Relaxed structures: In0.625Ga0.375As0.5625P0.4375/In0.3125Al0.6875As0.875P0.125 on InP(001)

Each layer is strained to the substrate's lattice, and an alloy is one quasirandom cell.

A superlattice of the two layers (Al15As33Ga9In24P15), relaxed in r2SCAN:
96
Lattice="8.3226 0 0 0 8.3226 0 0 0 34.2687" pbc="T T T"
In 8.251 8.316 0.738
In 4.246 0.041 0.834
In 8.283 4.153 0.851
In 4.204 4.113 0.987
As 2.054 0.102 2.246
P 2.041 4.05 2.348
P 6.283 8.319 2.352
P 6.289 4.164 2.46
Ga 6.307 2.037 3.655
Ga 2.011 2.082 3.68
In 2.033 6.235 3.699
Ga 6.301 6.288 3.67
As 4.171 2.002 4.965
P 8.308 1.995 4.988
As 4.284 6.324 5.069
P 8.202 6.331 5.085
Ga 4.197 0.032 6.439
Ga 8.279 0.033 6.367
In 8.241 4.13 6.427
In 4.243 4.131 6.501
As 2.057 8.317 7.713
As 6.26 0.098 7.836
As 2.058 4.182 7.906
P 6.266 4.066 8.017
Ga 6.256 2.091 9.312
In 2.071 2.033 9.358
In 6.286 6.242 9.364
In 2.026 6.304 9.405
As 4.285 2.059 10.772
As 8.201 2.065 10.793
As 4.17 6.261 10.897
P 8.303 6.251 10.912
In 4.258 0.039 12.428
In 4.198 4.12 12.387
In 8.284 4.161 12.37
In 8.234 8.316 12.379
P 2.08 4.059 13.803
As 2.067 0.107 13.856
P 6.241 4.168 13.912
P 6.265 8.319 13.994
Ga 6.276 2.112 15.202
Ga 2.042 2.15 15.21
In 2.067 6.185 15.233
Ga 6.266 6.216 15.22
P 8.315 2.192 16.476
As 4.164 2.099 16.576
P 8.208 6.141 16.578
As 4.279 6.235 16.685
In 8.284 0.038 17.879
Al 8.279 4.135 17.86
Al 4.199 0.033 17.973
Al 4.199 4.138 17.991
As 2.033 4.172 19.201
As 6.288 4.045 19.329
As 2.15 8.314 19.307
As 6.17 0.109 19.436
In 2.05 2.111 20.818
Al 6.264 2.112 20.849
In 2.01 6.214 20.849
In 6.298 6.207 20.836
As 4.252 2.189 22.249
As 4.16 6.144 22.32
As 8.224 2.073 22.351
P 8.308 6.25 22.419
In 4.208 0.019 23.729
Al 4.175 4.151 23.7
Al 8.303 4.197 23.676
Al 8.265 8.287 23.718
As 2.083 4.156 25.028
As 6.237 4.167 25.054
As 1.975 8.321 25.131
P 6.347 8.315 25.151
Al 2.074 2.103 26.422
Al 6.256 2.059 26.392
Al 2.082 6.214 26.436
Al 6.248 6.26 26.404
As 8.317 2.18 27.733
As 4.172 2.065 27.769
As 8.309 6.14 27.752
As 4.183 6.252 27.79
Al 4.183 4.153 29.139
Al 4.178 0.003 29.178
In 8.308 0.009 29.198
Al 8.303 4.149 29.181
As 6.232 4.077 30.541
As 2.091 4.169 30.466
As 2.189 8.304 30.597
As 6.135 0.073 30.669
Al 6.217 2.116 32.036
In 2.113 2.115 32.086
In 2.069 6.197 32.131
In 6.247 6.193 32.114
As 4.293 2.135 33.545
As 8.203 2.11 33.465
P 8.313 6.203 33.599
As 4.165 6.188 33.685
